Relaxed crystal structures

Th2Fe11Co6 (R-3m), relaxed in r2SCAN:
{"group": "R-3m", "cell": {"a": 8.471, "c": 12.562}, "sites": [["Th", "6c", 0, 0, 0.3412], ["Fe", "6c", 0, 0, 0.0937], ["Fe", "9d", 0.5, 0, 0.5], ["Fe", "18f", 0.2934, 0, 0], ["Co", "18h", 0.1656, 0.8344, 0.1718]]}

Fe4Co3Ni (R-3m), relaxed in r2SCAN:
{"group": "R-3m", "cell": {"a": 4.017, "c": 19.682}, "sites": [["Ni", "3a", 0, 0, 0], ["Fe", "6c", 0, 0, 0.126], ["Co", "6c", 0, 0, 0.2511], ["Fe", "6c", 0, 0, 0.3761], ["Co", "3b", 0, 0, 0.5]]}

Fe4Ga (R-3m), relaxed in r2SCAN:
{"group": "R-3m", "cell": {"a": 4.095, "c": 12.468}, "sites": [["Ga", "3a", 0, 0, 0], ["Fe", "6c", 0, 0, 0.2042], ["Fe", "6c", 0, 0, 0.4033]]}

Fe4Pd (R-3m), relaxed in r2SCAN:
{"group": "R-3m", "cell": {"a": 4.134, "c": 12.865}, "sites": [["Pd", "3a", 0, 0, 0], ["Fe", "6c", 0, 0, 0.2012], ["Fe", "6c", 0, 0, 0.4061]]}

Fe4Co3Rh (R-3m), relaxed in r2SCAN:
{"group": "R-3m", "cell": {"a": 4.076, "c": 19.993}, "sites": [["Rh", "3a", 0, 0, 0], ["Fe", "6c", 0, 0, 0.1278], ["Co", "6c", 0, 0, 0.2497], ["Fe", "6c", 0, 0, 0.3783], ["Co", "3b", 0, 0, 0.5]]}

MnFe4Co2 (R-3m), relaxed in r2SCAN:
{"group": "R-3m", "cell": {"a": 4.024, "c": 17.47}, "sites": [["Mn", "3a", 0, 0, 0], ["Fe", "6c", 0, 0, 0.1465], ["Co", "6c", 0, 0, 0.284], ["Fe", "6c", 0, 0, 0.4263]]}

Fe4Rh (R-3m), relaxed in r2SCAN:
{"group": "R-3m", "cell": {"a": 4.112, "c": 12.752}, "sites": [["Rh", "3a", 0, 0, 0], ["Fe", "6c", 0, 0, 0.199], ["Fe", "6c", 0, 0, 0.4027]]}

Fe2CoSi (R-3m), relaxed in r2SCAN:
{"group": "R-3m", "cell": {"a": 3.939, "c": 19.34}, "sites": [["Fe", "3a", 0, 0, 0], ["Fe", "6c", 0, 0, 0.1244], ["Si", "6c", 0, 0, 0.2489], ["Co", "6c", 0, 0, 0.3741], ["Fe", "3b", 0, 0, 0.5]]}

Fe4Co2SiAs (R-3m), relaxed in r2SCAN:
{"group": "R-3m", "cell": {"a": 3.985, "c": 19.628}, "sites": [["Si", "3a", 0, 0, 0], ["Fe", "6c", 0, 0, 0.1236], ["Fe", "6c", 0, 0, 0.2511], ["Co", "6c", 0, 0, 0.3729], ["As", "3b", 0, 0, 0.5]]}

Fe4Co3Ni (R-3m), relaxed in r2SCAN:
{"group": "R-3m", "cell": {"a": 8.021, "c": 4.873}, "sites": [["Ni", "3a", 0, 0, 0], ["Fe", "9e", 0.5, 0, 0], ["Fe", "3b", 0, 0, 0.5], ["Co", "9d", 0.5, 0, 0.5]]}
